Relaxed structures from a DFT study of an O vacancy near the interface of amorphous Al2O3 on β-Ga2O3(-201)

They can include metastable forms and reference structures, such as a clean host or a free molecule. Learned potentials proposed many of the starting structures, and made any amorphous part.

A reaction's end (Al48Ga60O161), relaxed in r2SCAN:
269
Lattice="10.5862 0 0 0.3246 10.5813 0 0 0 25.3893" pbc="T T T"
Al 0.459 9.935 0.029
Ga 5.97 8.681 0.127
Ga 3.678 6.658 0.219
Ga 9.877 2.256 0.346
Ga 7.828 0.144 0.419
Ga 1.689 4.236 0.443
O 3.378 4.855 0.823
O 5.448 6.941 0.787
O 7.605 9.076 1.036
O 0.983 2.671 1.086
O 0.397 5.515 1.074
O 4.763 9.952 1.105
O 9.591 0.468 1.177
O 3.881 1.91 1.241
O 6.205 4.019 1.162
O 8.386 6.133 1.165
O 6.652 1.433 1.266
O 2.609 7.693 1.285
O 10.488 8.491 1.311
O 1.848 10.429 1.315
O 8.812 3.386 1.409
Ga 6.458 5.883 2.023
Ga 4.341 3.761 2.089
Ga 2.078 1.601 2.231
Ga 1.04 7.186 2.248
Ga 8.692 8.024 2.187
Ga 3.214 9.275 2.169
Ga 5.07 0.791 2.421
Ga 7.271 2.896 2.485
Ga 9.383 4.945 2.481
Ga 10.844 10.112 2.63
O 4.941 5.308 3.131
O 2.765 3.209 3.165
O 7.122 7.359 3.157
O 3.318 0.384 3.3
O 5.506 2.524 3.337
O 9.896 6.715 3.261
O 7.668 4.637 3.361
O 2.076 6.029 3.428
O 4.29 8.186 3.417
O 1.491 8.832 3.409
O 0.63 1.076 3.488
O 9.261 9.446 3.456
O 6.458 10.253 3.51
O 8.33 1.763 3.599
O 10.525 3.927 3.57
Ga 3.787 6.495 3.96
Ga 5.989 8.533 4.019
Ga 1.663 4.356 4.074
Ga 7.796 0.099 4.16
Ga 10.012 2.263 4.153
Ga 9.756 6.886 5.134
Ga 3.195 0.525 5.158
Ga 5.38 2.651 5.197
Ga 7.562 4.771 5.211
Ga 1.384 8.957 5.251
O 4.898 0.96 5.717
O 9.269 5.209 5.727
O 0.854 7.28 5.74
O 3.072 9.434 5.75
O 7.078 3.083 5.751
O 4.226 3.846 5.94
O 1.497 4.491 5.937
O 6.411 5.966 5.944
O 3.67 6.608 5.866
O 8.61 8.06 5.948
O 5.866 8.711 5.9
O 7.689 0.261 5.999
O 2.064 1.721 5.964
O 9.874 2.393 6
O 10.795 10.171 5.981
Ga 4.856 5.385 6.946
Ga 4.104 8.354 6.942
Ga 0.507 1.139 6.989
Ga 8.109 2.03 7.016
Ga 2.683 3.256 6.978
Ga 10.293 4.146 6.989
Ga 1.904 6.235 6.957
Ga 7.057 7.492 6.962
Ga 9.237 9.591 6.99
Ga 6.259 10.486 6.976
O 9.32 0.779 8.005
O 6.55 1.447 8.008
O 0.923 2.906 7.995
O 8.736 3.575 8.016
O 3.111 5.027 7.987
O 0.354 5.662 8.005
O 5.283 7.127 7.976
O 2.532 7.782 7.955
O 7.463 9.231 7.991
O 4.72 9.893 7.98
O 1.548 0.067 8.213
O 3.729 2.193 8.205
O 5.898 4.323 8.209
O 8.09 6.426 8.214
O 10.276 8.524 8.217
Ga 3.244 0.509 8.761
Ga 5.408 2.65 8.791
Ga 7.581 4.765 8.806
Ga 9.784 6.85 8.796
Ga 1.389 8.963 8.771
Ga 5.174 7.258 9.844
Ga 9.2 0.914 9.863
Ga 0.79 3.056 9.855
Ga 2.983 5.16 9.858
Ga 7.352 9.367 9.855
O 0.312 1.366 10.402
O 2.495 3.475 10.401
O 4.678 5.59 10.432
O 6.866 7.688 10.424
O 9.043 9.811 10.414
O 3.126 0.645 10.62
O 8.041 2.118 10.63
O 10.217 4.25 10.632
O 4.005 8.445 10.609
O 1.262 9.099 10.627
O 6.187 10.577 10.603
O 5.297 2.779 10.654
O 7.473 4.898 10.673
O 1.827 6.346 10.656
O 9.666 6.994 10.659
Ga 1.361 0.288 11.619
Ga 6.482 1.532 11.639
Ga 4.643 9.986 11.617
Ga 3.534 2.42 11.661
Ga 8.67 3.664 11.656
Ga 5.699 4.535 11.71
Ga 0.261 5.779 11.694
Ga 7.894 6.634 11.71
Ga 2.453 7.878 11.662
Ga 10.094 8.738 11.662
O 1.988 1.816 12.634
O 10.711 10.299 12.613
O 4.735 1.177 12.709
O 6.932 3.301 12.733
O 4.127 3.966 12.667
O 6.329 6.07 12.709
O 8.534 8.178 12.667
O 2.884 9.617 12.659
O 7.514 0.45 12.832
O 9.711 2.588 12.836
O 9.119 5.421 12.778
O 0.688 7.547 12.777
O 5.683 8.916 12.829
O 1.297 4.686 12.856
O 3.468 6.852 12.94
Ga 9.216 0.904 13.334
Ga 0.823 3.005 13.388
Ga 7.368 9.353 13.408
Ga 2.963 5.164 13.457
Ga 5.162 7.275 13.463
Al 2.806 9.725 14.428
Al 4.675 1.212 14.512
Al 6.894 3.381 14.529
Al 9.149 5.509 14.604
Al 0.499 7.732 14.622
O 4.464 10.149 14.937
O 6.306 1.758 14.996
O 1.322 0.253 15.133
O 8.549 3.878 15.084
O 0.192 6.009 15.121
O 9.085 0.961 15.174
O 0.741 2.917 15.217
O 5.67 4.525 15.206
O 2.18 8.229 15.151
O 2.886 5.053 15.266
O 8.013 6.686 15.327
O 5.337 7.373 15.313
O 7.278 9.481 15.254
O 3.534 2.309 15.354
Al 6.431 6.061 15.914
Al 1.866 1.721 16.008
Al 7.318 0.665 16.101
Al 4.064 3.897 16.095
Al 10.533 10.323 16.121
Al 9.653 2.729 16.214
Al 5.553 9.054 16.163
Al 1.362 5.17 16.436
Al 8.417 8.305 16.479
Al 2.353 8.298 16.949
O 5.65 0.127 17.058
O 0.11 1.359 17.105
O 7.981 2.229 17.078
O 10.483 4.176 17.182
O 8.727 10.163 17.218
O 3.953 9.048 17.259
O 2.648 4.168 17.425
O 6.929 5.246 17.393
O 1.517 6.779 17.356
O 6.733 8.084 17.352
O 1.041 9.44 17.438
O 2.605 1.032 17.546
O 5.095 3.511 17.663
O 9.309 7.195 17.706
Al 4.096 0.143 17.917
Al 6.973 3.396 18.087
Al 1.071 0.417 18.275
Al 8.208 5.936 18.366
Al 3.808 4.111 18.72
Al 0.336 7.423 18.692
Al 7.787 0.543 18.81
Al 10.22 4.102 18.914
O 8.464 4.245 18.98
Al 6.615 8.268 19.126
O 6.617 1.913 19.171
O 10.698 5.745 19.556
O 2.094 7.9 19.636
O 4.366 0.438 19.668
O 4.17 5.556 19.662
O 7.478 6.801 19.722
O 4.913 8.335 19.72
O 7.54 9.633 19.701
O 1.161 0.166 19.947
O 9.139 0.687 19.881
O 0.463 2.869 19.857
O 10.294 8.584 19.921
O 3.486 2.935 20.001
Al 3.6 7.168 20.12
Al 5.209 2.062 20.283
Al 1.937 3.063 20.821
Al 4.403 9.711 20.8
Al 10.523 1.272 20.896
Al 1.223 9.102 20.853
Al 9.049 9.604 20.863
O 5.812 3.714 20.976
Al 5.026 5.292 21.342
Al 0.323 5.816 21.305
Al 7.983 6.492 21.398
O 1.661 4.654 21.671
O 9.236 5.234 21.838
O 4.08 6.853 21.806
O 2.906 9.425 21.774
O 8.637 8.032 21.926
O 10.594 10.239 21.917
O 5.388 1.469 21.981
O 1.57 1.817 21.955
O 0.896 7.32 22.006
O 6.403 6.236 22.077
O 5.538 9.312 22.087
O 9.492 2.208 22.235
O 8.138 10.551 22.315
Al 6.155 0.064 22.749
Al 5.605 3.13 22.768
O 4.286 4.403 22.77
Al 5.477 7.637 22.83
Al 8.888 3.732 22.898
Al 9.257 0.644 23.213
Al 2.645 4.755 23.173
O 7.19 3.7 23.496
Al 3.098 9.405 23.564
Al 1.735 1.714 23.679
Al 0.972 7.364 23.739
Al 8.621 8.285 23.678
O 6.912 7.958 23.995
O 3.052 0.526 24.106
O 2.058 3.401 24.153
O 2.187 6.126 24.219
O 9.859 7.035 24.244
O 4.261 8.152 24.192
O 1.52 8.947 24.265
O 0.234 1.023 24.359
O 5.271 2.414 24.414
O 9.752 4.141 24.41
O 9.409 9.724 24.402
O 6.198 10.493 24.505
O 8.257 1.668 24.679
Al 4.487 0.967 25.15
Al 6.819 2.878 25.153
Al 9.58 5.651 25.301
